Relaxed structures: Fm-3m Cu(111) on P6/mmm LaGa2(0001)

3 cells of Cu(111) on 1 of LaGa2(0001), with [11-2] along [11-20]; the film is strained by −2.0% and −2.0% in the plane and +1.4% along its normal. The learned potential PET-MAD placed the film on the substrate, for up to three pairs of terminations. DFT then relaxed up to 6 Å on each side of the interface, with the rest of the substrate held and the rest of the film rigid, and the same atoms of each slab alone.

The interface (Cu18Ga6La3), relaxed in r2SCAN+rVV10:
27
Lattice="4.2831 0 0 -2.1416 3.7093 0 0 0 38.4" pbc="T T F"
La 0.001 0.001 7.625
Ga 2.144 1.233 9.533
Ga 0.003 2.468 9.56
La 0.008 0 11.873
Ga 2.142 1.236 14.019
Ga 0 2.473 14.019
La 0.005 0.004 16.308
Ga 2.151 1.244 18.338
Ga 0.009 2.481 18.338
Cu 1.431 0.015 20.462
Cu -0.693 1.241 20.461
Cu 1.446 2.493 20.46
Cu 0.717 1.23 22.541
Cu -1.425 2.48 22.541
Cu 0.729 3.709 22.541
Cu 2.147 1.234 24.611
Cu 0.007 2.469 24.611
Cu -2.134 3.707 24.626
Cu -0.705 1.236 26.692
Cu 1.436 2.472 26.692
Cu -0.705 3.709 26.692
Cu 0.719 1.229 28.747
Cu -1.422 2.465 28.747
Cu 0.719 3.702 28.747
Cu 2.148 1.229 30.806
Cu 0.006 2.465 30.806
Cu -2.136 3.702 30.806

The strained slab of Fm-3m Cu(111) alone (Cu18), relaxed in r2SCAN+rVV10:
18
Lattice="4.2831 0 0 -2.1416 3.7093 0 0 0 24" pbc="T T F"
Cu 3.562 1.201 6.806
Cu 1.42 2.437 6.806
Cu -0.721 3.674 6.806
Cu 0.715 1.217 8.875
Cu 2.856 2.453 8.875
Cu 0.715 3.69 8.875
Cu 2.148 1.226 10.949
Cu 0.006 2.463 10.949
Cu -2.135 3.699 10.949
Cu 1.444 0.005 13.029
Cu -0.697 1.242 13.029
Cu 1.444 2.478 13.029
Cu 0.727 1.235 15.085
Cu -1.415 2.471 15.085
Cu 0.727 3.708 15.085
Cu 2.155 1.235 17.144
Cu 0.014 2.472 17.144
Cu -2.128 3.708 17.144

The interface (Cu18Ga6La3), relaxed in r2SCAN+rVV10:
27
Lattice="4.2831 0 0 -2.1416 3.7093 0 0 0 38.4" pbc="T T F"
Ga 2.144 1.227 7.463
Ga 0.002 2.464 7.462
La -2.135 3.708 9.359
Ga 2.142 1.236 11.528
Ga 0 2.473 11.528
La 0.004 0.004 13.738
Ga 2.15 1.242 15.978
Ga 0.007 2.48 15.995
La 0.015 0.014 18.171
Cu 2.067 1.205 20.64
Cu -0.07 2.438 20.639
Cu 2.063 3.672 20.922
Cu 3.499 1.24 22.855
Cu 1.356 2.437 22.865
Cu -0.754 3.694 22.852
Cu 0.654 1.221 24.928
Cu 2.796 2.459 24.925
Cu 0.654 3.696 24.924
Cu 2.081 1.22 27.004
Cu -0.061 2.457 27.004
Cu 2.081 3.693 27.004
Cu 3.505 1.214 29.06
Cu 1.364 2.45 29.06
Cu -0.778 3.686 29.06
Cu 0.651 1.214 31.119
Cu 2.792 2.45 31.119
Cu 0.651 3.687 31.119
